Relaxed structures from a DFT study of HCl adsorbed on amorphous HfO2 with 6.7 OH per nm²

They can include metastable forms and reference structures, such as a clean host or a free molecule. Learned potentials proposed many of the starting structures, and made any amorphous part.

A slab (ClH15Hf28O63), relaxed in r2SCAN+rVV10 with the first 49 atoms held:
107
Lattice="11.0452 0 0 -0.3012 10.8186 0 0 0 30" pbc="T T F"
H 3.936 6.808 5
O 4.146 7.473 5.655
H 0.503 1.544 6.021
H 2.618 3.776 6.006
O 1.034 0.885 6.479
O 1.971 3.436 6.627
H 6.892 8.544 6.691
O 1.544 9.102 6.869
O 9.528 8.735 7.066
Hf 3.057 7.979 7.209
H 4.377 10.627 7.22
O 2.018 6.307 7.3
O 4.565 9.685 7.311
O 6.901 8.257 7.61
Hf -0.088 9.996 7.559
O 10.165 4.413 7.75
Hf 2.333 1.742 7.914
O 4.261 1.958 7.916
Hf 1.026 4.792 7.981
H 6.879 6.044 7.958
O 9.872 0.572 8.287
O 6.962 5.309 8.578
O 7.571 2.533 8.751
Hf 8.725 8.243 8.782
O 1.72 0.124 8.932
Hf 5.617 9.168 9.042
O 1.548 3.061 9.13
Hf 8.717 4.309 9.109
O 3.958 7.954 9.117
Hf 5.618 2.347 9.356
O 9.403 6.454 9.389
O 10.53 9.066 9.431
O 5.564 0.263 9.567
Hf 8.797 1.012 9.78
O 7.66 9.826 9.836
O 0.983 5.385 9.872
O 5.046 4.194 9.951
O 6.887 7.56 9.973
O 9.74 2.813 10.215
Hf 6.206 5.764 10.69
O 1.466 8.172 10.661
Hf 0.733 10.249 10.7
Hf -0.152 6.857 10.828
Hf 0.517 3.438 10.92
O 7.726 4.499 10.956
O 4.279 2.079 11.061
O 6.846 1.814 11.203
Hf 3.387 7.977 11.179
O 5.192 9.052 11.168
O 10.005 0.165 11.216
O 1.01 1.502 11.345
O 4.194 6.129 11.348
O 2.785 10.174 11.54
O 10.273 5.051 11.627
Hf 5.176 0.295 11.653
Hf 4.05 3.96 11.845
O 9.413 8.121 11.816
Hf 7.388 8.746 11.762
O 2.078 4 12.147
Hf 7.465 3.096 12.522
O 6.794 6.921 12.51
O 6.7 10.48 12.546
O 5.839 4.361 12.596
O 0.445 9.903 12.725
O 0.396 6.871 12.94
Hf 10.781 1.071 12.97
O 8.854 1.727 13.113
O -0.051 3.163 13.208
O 3.017 8.125 13.249
O 4.412 0.092 13.512
Hf 10.299 5.158 13.612
Hf 10.161 8.624 13.759
Hf 2.237 10.095 13.756
O 6.475 1.901 13.93
O 3.88 2.822 13.88
H 5.869 4.972 13.887
O 7.943 8.836 13.9
O 1.556 1.235 14.062
Hf 1.892 3.302 14.103
O 8.378 4.434 14.055
O 3.275 5.269 14.068
Hf 7.934 0.273 14.252
Hf 1.953 6.827 14.379
O 9.645 10.548 14.356
Hf 7.363 6.915 14.457
O 9.394 6.806 14.58
H 8.366 3.829 14.846
O 0.804 5.032 14.813
O 5.948 5.41 14.828
O 0.975 8.624 14.866
Hf 4.864 1.399 14.976
O 6.052 10.745 15.594
O 3.053 10.794 15.688
Hf 4.26 4.835 15.823
H 5.927 9.817 15.867
O 6.497 7.856 15.977
O 2.608 3.454 16.138
Cl 8.541 2.126 16.156
O 2.932 6.53 16.204
H 2.719 0.11 16.398
O 5.254 2.991 16.368
H 6.21 3.003 16.551
H 5.954 7.333 16.592
H 1.938 3.745 16.766
H 3.068 7.01 17.024
O 4.965 5.742 17.476
H 5.622 5.311 18.028

A slab (ClH15Hf28O63), relaxed in r2SCAN+rVV10 with the first 49 atoms held:
107
Lattice="11.0452 0 0 -0.3012 10.8186 0 0 0 30" pbc="T T F"
H 3.936 6.808 5
O 4.146 7.473 5.655
H 0.503 1.544 6.021
H 2.618 3.776 6.006
O 1.034 0.885 6.479
O 1.971 3.436 6.627
H 6.892 8.544 6.691
O 1.544 9.102 6.869
O 9.528 8.735 7.066
Hf 3.057 7.979 7.209
H 4.377 10.627 7.22
O 2.018 6.307 7.3
O 4.565 9.685 7.311
O 6.901 8.257 7.61
Hf -0.088 9.996 7.559
O 10.165 4.413 7.75
Hf 2.333 1.742 7.914
O 4.261 1.958 7.916
Hf 1.026 4.792 7.981
H 6.879 6.044 7.958
O 9.872 0.572 8.287
O 6.962 5.309 8.578
O 7.571 2.533 8.751
Hf 8.725 8.243 8.782
O 1.72 0.124 8.932
Hf 5.617 9.168 9.042
O 1.548 3.061 9.13
Hf 8.717 4.309 9.109
O 3.958 7.954 9.117
Hf 5.618 2.347 9.356
O 9.403 6.454 9.389
O 10.53 9.066 9.431
O 5.564 0.263 9.567
Hf 8.797 1.012 9.78
O 7.66 9.826 9.836
O 0.983 5.385 9.872
O 5.046 4.194 9.951
O 6.887 7.56 9.973
O 9.74 2.813 10.215
Hf 6.206 5.764 10.69
O 1.466 8.172 10.661
Hf 0.733 10.249 10.7
Hf -0.152 6.857 10.828
Hf 0.517 3.438 10.92
O 7.726 4.499 10.956
O 4.279 2.079 11.061
O 6.846 1.814 11.203
Hf 3.387 7.977 11.179
O 5.192 9.052 11.168
O 9.907 0.161 11.306
O 0.952 1.467 11.299
O 4.185 6.124 11.354
Hf 5.139 0.3 11.637
O 10.288 5.058 11.599
O 2.77 10.195 11.554
Hf 7.409 8.731 11.737
O 9.416 8.076 11.776
Hf 4.027 3.955 11.851
O 2.062 3.968 12.187
O 6.769 6.941 12.486
O 6.661 10.46 12.517
Hf 7.487 3.14 12.594
O 5.821 4.309 12.612
O 0.393 9.912 12.733
Hf 10.787 1.094 12.949
O 0.377 6.893 12.933
O -0.077 3.146 13.096
O 3.003 8.109 13.226
O 8.844 1.685 13.312
O 4.465 0.069 13.548
Hf 10.244 5.121 13.585
Hf 10.207 8.529 13.741
Hf 2.25 10.086 13.745
O 3.849 2.8 13.835
O 8.3 4.69 13.806
O 8.068 8.874 13.813
O 1.616 1.174 13.915
H 5.841 4.886 13.937
O 6.508 1.889 14.027
O 3.301 5.276 14.109
Hf 7.825 0.17 14.176
Hf 1.827 3.26 14.177
Hf 7.449 6.711 14.369
Hf 1.948 6.793 14.376
O 9.478 6.82 14.625
O 9.672 10.552 14.659
O 0.817 5.039 14.76
O 5.944 5.346 14.859
O 0.994 8.632 14.856
Hf 4.795 1.47 14.978
H 10.419 0.255 15.366
O 3.332 0.024 15.696
O 6.443 0.03 15.715
Hf 4.244 4.894 15.881
O 6.671 7.737 15.887
H 6 9.944 16.044
Cl 10.959 2.316 16.053
O 2.751 3.381 16.132
O 2.903 6.571 16.222
H 2.662 0.206 16.364
O 5.306 3.048 16.366
H 6.261 3.182 16.389
H 6.117 7.282 16.54
H 2.054 3.326 16.799
H 3 7.076 17.032
O 4.971 5.82 17.514
H 5.615 5.392 18.083

A slab (ClH15Hf28O63), relaxed in r2SCAN+rVV10 with the first 49 atoms held:
107
Lattice="11.0452 0 0 -0.3012 10.8186 0 0 0 30" pbc="T T F"
H 3.936 6.808 5
O 4.146 7.473 5.655
H 0.503 1.544 6.021
H 2.618 3.776 6.006
O 1.034 0.885 6.479
O 1.971 3.436 6.627
H 6.892 8.544 6.691
O 1.544 9.102 6.869
O 9.528 8.735 7.066
Hf 3.057 7.979 7.209
H 4.377 10.627 7.22
O 2.018 6.307 7.3
O 4.565 9.685 7.311
O 6.901 8.257 7.61
Hf -0.088 9.996 7.559
O 10.165 4.413 7.75
Hf 2.333 1.742 7.914
O 4.261 1.958 7.916
Hf 1.026 4.792 7.981
H 6.879 6.044 7.958
O 9.872 0.572 8.287
O 6.962 5.309 8.578
O 7.571 2.533 8.751
Hf 8.725 8.243 8.782
O 1.72 0.124 8.932
Hf 5.617 9.168 9.042
O 1.548 3.061 9.13
Hf 8.717 4.309 9.109
O 3.958 7.954 9.117
Hf 5.618 2.347 9.356
O 9.403 6.454 9.389
O 10.53 9.066 9.431
O 5.564 0.263 9.567
Hf 8.797 1.012 9.78
O 7.66 9.826 9.836
O 0.983 5.385 9.872
O 5.046 4.194 9.951
O 6.887 7.56 9.973
O 9.74 2.813 10.215
Hf 6.206 5.764 10.69
O 1.466 8.172 10.661
Hf 0.733 10.249 10.7
Hf -0.152 6.857 10.828
Hf 0.517 3.438 10.92
O 7.726 4.499 10.956
O 4.279 2.079 11.061
O 6.846 1.814 11.203
Hf 3.387 7.977 11.179
O 5.192 9.052 11.168
O 9.949 0.172 11.267
O 0.973 1.478 11.34
O 4.178 6.118 11.333
O 2.793 10.176 11.537
Hf 5.153 0.302 11.634
O 10.294 5.038 11.586
Hf 4.023 3.997 11.778
O 9.398 8.106 11.831
Hf 7.383 8.69 11.758
O 2.08 3.881 12.156
O 6.778 6.857 12.451
O 6.695 10.447 12.512
Hf 7.478 3.114 12.6
O 5.787 4.268 12.587
O 0.448 9.912 12.735
O 0.413 6.862 12.903
Hf 10.78 1.06 12.991
O -0.074 3.155 13.226
O 8.854 1.73 13.295
O 3.03 8.134 13.252
O 4.4 0.22 13.497
Hf 10.268 5.152 13.571
O 8.296 4.727 13.788
H 5.751 4.956 13.815
Hf 10.181 8.602 13.781
Hf 2.254 10.11 13.773
O 7.853 8.702 13.939
O 6.535 1.876 14.039
O 3.209 5.229 13.975
O 1.571 1.234 14.063
Hf 7.874 0.147 14.175
O 3.9 2.901 14.217
Hf 1.87 3.328 14.158
Hf 7.494 6.621 14.332
Hf 1.953 6.813 14.379
O 9.587 10.499 14.375
O 9.509 6.824 14.609
O 5.842 5.417 14.738
O 0.774 5.055 14.819
O 0.986 8.622 14.852
Hf 4.897 1.373 15.086
O 3.124 10.74 15.704
O 6.522 0.044 15.764
Hf 4.203 4.738 15.758
O 2.407 3.632 16.223
O 3.015 6.514 16.171
H 5.93 10.111 16.332
O 7.014 7.046 16.392
O 5.096 2.91 16.517
H 3.26 10.136 16.451
H 1.725 4.161 16.652
H 3.414 7.229 16.708
H 6.535 7.857 16.693
H 6.393 6.327 16.8
H 5.572 3.032 17.343
O 5.239 5.467 17.379
Cl 4.798 8.758 17.477
H 4.89 6.15 17.962

A slab (ClH15Hf28O63), relaxed in r2SCAN+rVV10 with the first 49 atoms held:
107
Lattice="11.0452 0 0 -0.3012 10.8186 0 0 0 30" pbc="T T F"
H 3.936 6.808 5
O 4.146 7.473 5.655
H 0.503 1.544 6.021
H 2.618 3.776 6.006
O 1.034 0.885 6.479
O 1.971 3.436 6.627
H 6.892 8.544 6.691
O 1.544 9.102 6.869
O 9.528 8.735 7.066
Hf 3.057 7.979 7.209
H 4.377 10.627 7.22
O 2.018 6.307 7.3
O 4.565 9.685 7.311
O 6.901 8.257 7.61
Hf -0.088 9.996 7.559
O 10.165 4.413 7.75
Hf 2.333 1.742 7.914
O 4.261 1.958 7.916
Hf 1.026 4.792 7.981
H 6.879 6.044 7.958
O 9.872 0.572 8.287
O 6.962 5.309 8.578
O 7.571 2.533 8.751
Hf 8.725 8.243 8.782
O 1.72 0.124 8.932
Hf 5.617 9.168 9.042
O 1.548 3.061 9.13
Hf 8.717 4.309 9.109
O 3.958 7.954 9.117
Hf 5.618 2.347 9.356
O 9.403 6.454 9.389
O 10.53 9.066 9.431
O 5.564 0.263 9.567
Hf 8.797 1.012 9.78
O 7.66 9.826 9.836
O 0.983 5.385 9.872
O 5.046 4.194 9.951
O 6.887 7.56 9.973
O 9.74 2.813 10.215
Hf 6.206 5.764 10.69
O 1.466 8.172 10.661
Hf 0.733 10.249 10.7
Hf -0.152 6.857 10.828
Hf 0.517 3.438 10.92
O 7.726 4.499 10.956
O 4.279 2.079 11.061
O 6.846 1.814 11.203
Hf 3.387 7.977 11.179
O 5.192 9.052 11.168
O 9.959 0.164 11.261
O 0.983 1.478 11.338
O 4.173 6.111 11.33
O 2.8 10.173 11.546
Hf 5.152 0.298 11.636
O 10.297 5.039 11.594
Hf 7.384 8.697 11.746
Hf 4.031 4.002 11.759
O 9.409 8.092 11.792
O 2.093 3.871 12.155
O 6.733 6.885 12.467
O 6.688 10.458 12.493
Hf 7.48 3.12 12.615
O 5.77 4.241 12.61
O 0.455 9.909 12.732
O 0.397 6.863 12.918
Hf 10.788 1.061 12.989
O -0.068 3.155 13.213
O 3.021 8.109 13.246
O 8.86 1.725 13.262
O 4.423 0.176 13.525
Hf 10.226 5.152 13.581
O 8.284 4.699 13.798
Hf 10.161 8.597 13.755
O 7.943 8.761 13.835
Hf 2.252 10.09 13.773
H 5.8 4.864 13.907
O 3.194 5.19 14.022
Hf 7.912 0.128 14.147
O 1.571 1.237 14.072
O 6.562 1.869 14.106
Hf 1.865 3.33 14.135
O 3.892 2.858 14.32
Hf 7.426 6.698 14.379
Hf 1.93 6.809 14.377
O 9.628 10.518 14.388
O 9.466 6.837 14.617
O 0.751 5.032 14.824
O 5.886 5.304 14.833
O 0.99 8.613 14.857
Hf 4.93 1.312 15.108
O 3.126 10.663 15.694
O 6.238 10.689 15.702
Hf 4.216 4.681 15.791
O 6.639 7.64 15.951
H 6.145 9.766 16.005
O 2.96 6.443 16.166
O 2.298 3.598 16.311
H 2.583 10.782 16.486
O 4.995 2.807 16.631
H 1.622 4.223 16.609
H 6.073 7.143 16.561
H 3.146 6.896 16.994
H 2.36 2.56 17.276
O 4.911 5.527 17.484
H 4.951 2.683 17.583
H 5.606 5.133 18.015
Cl 2.441 1.547 18.252

A slab (ClH15Hf28O63), relaxed in r2SCAN+rVV10 with the first 49 atoms held:
107
Lattice="11.0452 0 0 -0.3012 10.8186 0 0 0 30" pbc="T T F"
H 3.936 6.808 5
O 4.146 7.473 5.655
H 0.503 1.544 6.021
H 2.618 3.776 6.006
O 1.034 0.885 6.479
O 1.971 3.436 6.627
H 6.892 8.544 6.691
O 1.544 9.102 6.869
O 9.528 8.735 7.066
Hf 3.057 7.979 7.209
H 4.377 10.627 7.22
O 2.018 6.307 7.3
O 4.565 9.685 7.311
O 6.901 8.257 7.61
Hf -0.088 9.996 7.559
O 10.165 4.413 7.75
Hf 2.333 1.742 7.914
O 4.261 1.958 7.916
Hf 1.026 4.792 7.981
H 6.879 6.044 7.958
O 9.872 0.572 8.287
O 6.962 5.309 8.578
O 7.571 2.533 8.751
Hf 8.725 8.243 8.782
O 1.72 0.124 8.932
Hf 5.617 9.168 9.042
O 1.548 3.061 9.13
Hf 8.717 4.309 9.109
O 3.958 7.954 9.117
Hf 5.618 2.347 9.356
O 9.403 6.454 9.389
O 10.53 9.066 9.431
O 5.564 0.263 9.567
Hf 8.797 1.012 9.78
O 7.66 9.826 9.836
O 0.983 5.385 9.872
O 5.046 4.194 9.951
O 6.887 7.56 9.973
O 9.74 2.813 10.215
Hf 6.206 5.764 10.69
O 1.466 8.172 10.661
Hf 0.733 10.249 10.7
Hf -0.152 6.857 10.828
Hf 0.517 3.438 10.92
O 7.726 4.499 10.956
O 4.279 2.079 11.061
O 6.846 1.814 11.203
Hf 3.387 7.977 11.179
O 5.192 9.052 11.168
O 9.967 0.155 11.252
O 0.994 1.489 11.345
O 4.185 6.121 11.35
O 2.754 10.161 11.54
Hf 5.198 0.306 11.648
O 10.297 5.046 11.599
Hf 4.04 3.962 11.82
O 9.414 8.077 11.787
Hf 7.39 8.756 11.768
O 2.073 3.96 12.156
O 6.757 6.947 12.494
Hf 7.488 3.117 12.611
O 5.814 4.296 12.599
O 6.658 10.461 12.582
O 0.401 9.921 12.738
Hf 10.784 1.092 12.94
O 0.378 6.872 12.939
O 8.845 1.652 13.222
O -0.085 3.151 13.173
O 2.991 8.113 13.251
O 4.358 0.151 13.481
Hf 10.225 5.127 13.584
Hf 10.187 8.514 13.734
Hf 2.226 10.066 13.735
O 8.289 4.686 13.795
O 8.067 8.866 13.848
H 5.835 4.861 13.911
O 6.497 1.874 14.03
O 3.862 2.837 13.971
O 1.497 1.237 14.094
Hf 1.864 3.312 14.121
O 3.249 5.261 14.066
Hf 7.87 0.21 14.32
Hf 7.424 6.699 14.373
Hf 1.93 6.791 14.396
O 9.462 6.811 14.633
O 9.743 10.529 14.591
O 0.77 5.01 14.808
O 5.924 5.309 14.84
O 0.972 8.613 14.867
Hf 4.829 1.377 15.002
H 10.333 0.072 15.443
O 5.937 10.631 15.554
O 3.027 10.745 15.67
Hf 4.227 4.789 15.83
H 5.816 9.697 15.8
O 6.586 7.71 15.87
O 2.537 3.467 16.169
O 2.908 6.498 16.216
H 2.714 0.007 16.405
Cl 8.652 1.538 16.4
O 5.181 2.931 16.444
H 6.048 7.228 16.518
H 6.12 2.97 16.679
H 1.856 3.833 16.745
H 3.063 6.972 17.037
O 4.942 5.697 17.476
H 5.593 5.274 18.04

A slab (ClH15Hf28O63), relaxed in r2SCAN+rVV10 with the first 49 atoms held:
107
Lattice="11.0452 0 0 -0.3012 10.8186 0 0 0 30" pbc="T T F"
H 3.936 6.808 5
O 4.146 7.473 5.655
H 0.503 1.544 6.021
H 2.618 3.776 6.006
O 1.034 0.885 6.479
O 1.971 3.436 6.627
H 6.892 8.544 6.691
O 1.544 9.102 6.869
O 9.528 8.735 7.066
Hf 3.057 7.979 7.209
H 4.377 10.627 7.22
O 2.018 6.307 7.3
O 4.565 9.685 7.311
O 6.901 8.257 7.61
Hf -0.088 9.996 7.559
O 10.165 4.413 7.75
Hf 2.333 1.742 7.914
O 4.261 1.958 7.916
Hf 1.026 4.792 7.981
H 6.879 6.044 7.958
O 9.872 0.572 8.287
O 6.962 5.309 8.578
O 7.571 2.533 8.751
Hf 8.725 8.243 8.782
O 1.72 0.124 8.932
Hf 5.617 9.168 9.042
O 1.548 3.061 9.13
Hf 8.717 4.309 9.109
O 3.958 7.954 9.117
Hf 5.618 2.347 9.356
O 9.403 6.454 9.389
O 10.53 9.066 9.431
O 5.564 0.263 9.567
Hf 8.797 1.012 9.78
O 7.66 9.826 9.836
O 0.983 5.385 9.872
O 5.046 4.194 9.951
O 6.887 7.56 9.973
O 9.74 2.813 10.215
Hf 6.206 5.764 10.69
O 1.466 8.172 10.661
Hf 0.733 10.249 10.7
Hf -0.152 6.857 10.828
Hf 0.517 3.438 10.92
O 7.726 4.499 10.956
O 4.279 2.079 11.061
O 6.846 1.814 11.203
Hf 3.387 7.977 11.179
O 5.192 9.052 11.168
O 9.996 0.191 11.239
O 4.181 6.132 11.345
O 1.038 1.508 11.427
Hf 5.19 0.313 11.636
O 10.277 5.044 11.594
O 2.787 10.161 11.559
Hf 4.024 3.943 11.811
O 9.413 8.126 11.793
Hf 7.379 8.69 11.75
O 2.05 4.093 12.138
O 6.751 6.893 12.476
O 6.724 10.473 12.468
Hf 7.45 3.166 12.602
O 5.783 4.329 12.604
O 0.465 9.95 12.752
O 0.38 6.883 12.917
Hf 10.721 1.082 12.979
O -0.05 3.171 13.218
O 8.826 1.752 13.267
O 3.022 8.079 13.263
O 4.489 0.029 13.517
Hf 10.208 5.165 13.579
O 3.795 2.724 13.705
Hf 10.144 8.62 13.75
Hf 2.309 9.968 13.733
O 8.274 4.706 13.833
O 7.922 8.778 13.849
O 6.484 1.891 13.997
H 5.74 4.94 13.964
Hf 1.88 3.456 14.109
Hf 7.856 0.156 14.158
O 3.213 5.212 14.174
O 1.438 1.25 14.271
Hf 7.426 6.73 14.406
Hf 1.883 6.804 14.418
O 9.589 10.544 14.36
O 9.469 6.858 14.609
O 0.745 5.071 14.825
Hf 4.77 1.459 14.932
O 5.842 5.393 14.873
O 0.99 8.62 14.851
H 1.214 1.135 15.258
O 3.061 10.779 15.633
O 6.448 0.055 15.689
Hf 4.206 4.894 15.984
O 6.73 7.652 16.017
O 2.71 3.412 16.083
H 6.007 10.009 16.105
O 2.914 6.623 16.231
H 2.705 0.144 16.339
O 5.258 3.03 16.337
H 6.212 3.144 16.422
H 2.222 2.832 16.73
H 6.191 7.194 16.678
H 2.958 7.139 17.04
Cl 1.006 1.271 17.162
O 4.94 5.746 17.626
H 5.473 5.332 18.307

A slab (ClH15Hf28O63), relaxed in r2SCAN+rVV10 with the first 49 atoms held:
107
Lattice="11.0452 0 0 -0.3012 10.8186 0 0 0 30" pbc="T T F"
H 3.936 6.808 5
O 4.146 7.473 5.655
H 0.503 1.544 6.021
H 2.618 3.776 6.006
O 1.034 0.885 6.479
O 1.971 3.436 6.627
H 6.892 8.544 6.691
O 1.544 9.102 6.869
O 9.528 8.735 7.066
Hf 3.057 7.979 7.209
H 4.377 10.627 7.22
O 2.018 6.307 7.3
O 4.565 9.685 7.311
O 6.901 8.257 7.61
Hf -0.088 9.996 7.559
O 10.165 4.413 7.75
Hf 2.333 1.742 7.914
O 4.261 1.958 7.916
Hf 1.026 4.792 7.981
H 6.879 6.044 7.958
O 9.872 0.572 8.287
O 6.962 5.309 8.578
O 7.571 2.533 8.751
Hf 8.725 8.243 8.782
O 1.72 0.124 8.932
Hf 5.617 9.168 9.042
O 1.548 3.061 9.13
Hf 8.717 4.309 9.109
O 3.958 7.954 9.117
Hf 5.618 2.347 9.356
O 9.403 6.454 9.389
O 10.53 9.066 9.431
O 5.564 0.263 9.567
Hf 8.797 1.012 9.78
O 7.66 9.826 9.836
O 0.983 5.385 9.872
O 5.046 4.194 9.951
O 6.887 7.56 9.973
O 9.74 2.813 10.215
Hf 6.206 5.764 10.69
O 1.466 8.172 10.661
Hf 0.733 10.249 10.7
Hf -0.152 6.857 10.828
Hf 0.517 3.438 10.92
O 7.726 4.499 10.956
O 4.279 2.079 11.061
O 6.846 1.814 11.203
Hf 3.387 7.977 11.179
O 5.192 9.052 11.168
O 9.965 0.154 11.253
O 0.992 1.488 11.344
O 4.184 6.12 11.348
O 2.755 10.16 11.539
Hf 5.198 0.306 11.648
O 10.297 5.045 11.599
Hf 4.039 3.965 11.817
O 9.414 8.076 11.787
Hf 7.39 8.756 11.768
O 2.074 3.95 12.158
O 6.756 6.945 12.493
Hf 7.487 3.114 12.613
O 5.812 4.29 12.599
O 6.658 10.46 12.581
O 0.401 9.919 12.737
Hf 10.784 1.091 12.94
O 0.378 6.872 12.938
O 8.845 1.65 13.223
O -0.086 3.15 13.174
O 2.992 8.112 13.25
O 4.354 0.157 13.48
Hf 10.224 5.126 13.583
Hf 10.187 8.512 13.734
Hf 2.225 10.066 13.735
O 8.288 4.684 13.794
O 8.067 8.865 13.848
H 5.834 4.857 13.911
O 6.498 1.871 14.033
O 3.865 2.842 14.002
O 1.498 1.236 14.093
Hf 1.863 3.31 14.126
O 3.247 5.258 14.057
Hf 7.872 0.206 14.321
Hf 7.422 6.694 14.372
Hf 1.931 6.789 14.396
O 9.459 6.809 14.632
O 9.745 10.527 14.59
O 0.768 5.011 14.807
O 5.922 5.303 14.84
O 0.972 8.611 14.867
Hf 4.835 1.368 15.01
H 10.334 0.069 15.444
O 5.94 10.618 15.553
O 3.029 10.735 15.67
Hf 4.224 4.773 15.823
H 5.825 9.682 15.797
O 6.582 7.704 15.869
O 2.516 3.479 16.177
O 2.913 6.489 16.211
Cl 8.65 1.528 16.404
H 2.42 10.805 16.41
O 5.169 2.914 16.46
H 6.045 7.219 16.516
H 6.097 2.95 16.729
H 1.834 3.87 16.736
H 3.072 6.956 17.035
O 4.939 5.676 17.472
H 5.586 5.253 18.04

A slab (ClH15Hf28O63), relaxed in r2SCAN+rVV10 with the first 49 atoms held:
107
Lattice="11.0452 0 0 -0.3012 10.8186 0 0 0 30" pbc="T T F"
H 3.936 6.808 5
O 4.146 7.473 5.655
H 0.503 1.544 6.021
H 2.618 3.776 6.006
O 1.034 0.885 6.479
O 1.971 3.436 6.627
H 6.892 8.544 6.691
O 1.544 9.102 6.869
O 9.528 8.735 7.066
Hf 3.057 7.979 7.209
H 4.377 10.627 7.22
O 2.018 6.307 7.3
O 4.565 9.685 7.311
O 6.901 8.257 7.61
Hf -0.088 9.996 7.559
O 10.165 4.413 7.75
Hf 2.333 1.742 7.914
O 4.261 1.958 7.916
Hf 1.026 4.792 7.981
H 6.879 6.044 7.958
O 9.872 0.572 8.287
O 6.962 5.309 8.578
O 7.571 2.533 8.751
Hf 8.725 8.243 8.782
O 1.72 0.124 8.932
Hf 5.617 9.168 9.042
O 1.548 3.061 9.13
Hf 8.717 4.309 9.109
O 3.958 7.954 9.117
Hf 5.618 2.347 9.356
O 9.403 6.454 9.389
O 10.53 9.066 9.431
O 5.564 0.263 9.567
Hf 8.797 1.012 9.78
O 7.66 9.826 9.836
O 0.983 5.385 9.872
O 5.046 4.194 9.951
O 6.887 7.56 9.973
O 9.74 2.813 10.215
Hf 6.206 5.764 10.69
O 1.466 8.172 10.661
Hf 0.733 10.249 10.7
Hf -0.152 6.857 10.828
Hf 0.517 3.438 10.92
O 7.726 4.499 10.956
O 4.279 2.079 11.061
O 6.846 1.814 11.203
Hf 3.387 7.977 11.179
O 5.192 9.052 11.168
O 9.967 0.184 11.262
O 1.003 1.497 11.361
O 4.177 6.139 11.357
O 10.283 5.046 11.606
O 2.783 10.19 11.574
Hf 5.152 0.309 11.651
Hf 7.381 8.695 11.75
Hf 4.035 3.943 11.802
O 9.411 8.11 11.815
O 2.057 4.092 12.154
O 6.783 6.882 12.452
O 6.702 10.466 12.489
Hf 7.432 3.168 12.596
O 5.787 4.37 12.612
O 0.438 9.911 12.735
O 0.414 6.854 12.926
Hf 10.757 1.066 12.996
O -0.052 3.151 13.193
O 8.829 1.772 13.311
O 3.009 8.095 13.253
O 4.465 0.086 13.559
O 3.828 2.745 13.598
Hf 10.273 5.145 13.594
O 8.295 4.733 13.847
Hf 10.151 8.623 13.756
Hf 2.254 10.093 13.76
O 7.892 8.736 13.886
O 6.467 1.918 13.991
H 5.587 5.19 14.012
O 1.526 1.209 14.088
Hf 1.894 3.314 14.069
Hf 7.827 0.199 14.157
O 3.237 5.162 14.319
Hf 7.504 6.666 14.349
Hf 1.928 6.821 14.389
O 9.56 10.528 14.382
O 9.532 6.846 14.621
O 0.797 4.984 14.841
Hf 4.715 1.574 14.949
O 5.758 5.645 14.892
O 0.98 8.623 14.868
O 6.43 0.149 15.727
O 3.08 10.809 15.703
O 2.957 3.013 15.949
H 6.361 3.395 16.093
Hf 4.156 4.943 16.093
O 5.421 3.209 16.186
O 2.996 6.79 16.206
H 5.888 10.143 16.164
O 7.205 7.336 16.301
H 2.709 0.151 16.372
H 2.582 2.924 16.837
H 7.955 7.732 16.751
H 2.808 7.235 17.035
H 6.287 6.598 17.075
O 5.544 5.945 17.43
Cl 3.121 4.614 18.384
H 5.325 6.04 18.36

A slab (ClH15Hf28O63), relaxed in r2SCAN+rVV10 with the first 49 atoms held:
107
Lattice="11.0452 0 0 -0.3012 10.8186 0 0 0 30" pbc="T T F"
H 3.936 6.808 5
O 4.146 7.473 5.655
H 0.503 1.544 6.021
H 2.618 3.776 6.006
O 1.034 0.885 6.479
O 1.971 3.436 6.627
H 6.892 8.544 6.691
O 1.544 9.102 6.869
O 9.528 8.735 7.066
Hf 3.057 7.979 7.209
H 4.377 10.627 7.22
O 2.018 6.307 7.3
O 4.565 9.685 7.311
O 6.901 8.257 7.61
Hf -0.088 9.996 7.559
O 10.165 4.413 7.75
Hf 2.333 1.742 7.914
O 4.261 1.958 7.916
Hf 1.026 4.792 7.981
H 6.879 6.044 7.958
O 9.872 0.572 8.287
O 6.962 5.309 8.578
O 7.571 2.533 8.751
Hf 8.725 8.243 8.782
O 1.72 0.124 8.932
Hf 5.617 9.168 9.042
O 1.548 3.061 9.13
Hf 8.717 4.309 9.109
O 3.958 7.954 9.117
Hf 5.618 2.347 9.356
O 9.403 6.454 9.389
O 10.53 9.066 9.431
O 5.564 0.263 9.567
Hf 8.797 1.012 9.78
O 7.66 9.826 9.836
O 0.983 5.385 9.872
O 5.046 4.194 9.951
O 6.887 7.56 9.973
O 9.74 2.813 10.215
Hf 6.206 5.764 10.69
O 1.466 8.172 10.661
Hf 0.733 10.249 10.7
Hf -0.152 6.857 10.828
Hf 0.517 3.438 10.92
O 7.726 4.499 10.956
O 4.279 2.079 11.061
O 6.846 1.814 11.203
Hf 3.387 7.977 11.179
O 5.192 9.052 11.168
O 9.957 0.172 11.266
O 0.982 1.481 11.341
O 4.174 6.119 11.328
Hf 5.17 0.303 11.641
O 10.299 5.042 11.593
O 2.793 10.183 11.555
Hf 4.017 3.996 11.755
O 9.41 8.103 11.799
Hf 7.385 8.678 11.764
O 2.079 3.889 12.155
O 6.788 6.853 12.489
O 6.701 10.449 12.497
Hf 7.475 3.142 12.596
O 5.77 4.275 12.568
O 0.449 9.911 12.732
O 0.39 6.873 12.922
Hf 10.789 1.069 12.99
O -0.078 3.164 13.226
O 3.006 8.111 13.244
O 8.859 1.745 13.276
O 4.449 0.119 13.538
Hf 10.223 5.162 13.579
O 8.268 4.741 13.755
H 5.708 4.984 13.799
Hf 10.152 8.608 13.755
Hf 2.252 10.089 13.761
O 7.933 8.745 13.872
O 6.519 1.891 13.998
O 3.166 5.217 14.014
Hf 7.906 0.166 14.145
O 1.57 1.237 14.067
O 3.895 2.892 14.239
Hf 1.849 3.343 14.154
Hf 7.442 6.653 14.431
Hf 1.919 6.81 14.382
O 9.616 10.53 14.389
O 9.479 6.851 14.633
O 5.786 5.406 14.733
O 0.732 5.054 14.836
O 0.991 8.632 14.871
Hf 4.919 1.365 15.058
O 3.112 10.726 15.707
O 6.601 0.132 15.779
Hf 4.192 4.676 15.77
O 2.362 3.587 16.233
O 2.981 6.453 16.198
Cl 6.203 8.008 16.245
H 6.173 10.056 16.16
H 2.803 0.011 16.443
O 7.805 5.505 16.454
O 5.048 2.831 16.555
H 1.686 4.152 16.627
H 6.912 5.343 16.863
H 3.156 7.055 16.924
H 8.295 6.032 17.093
H 5.539 2.978 17.367
O 5.217 5.27 17.438
H 5.254 6.212 17.634
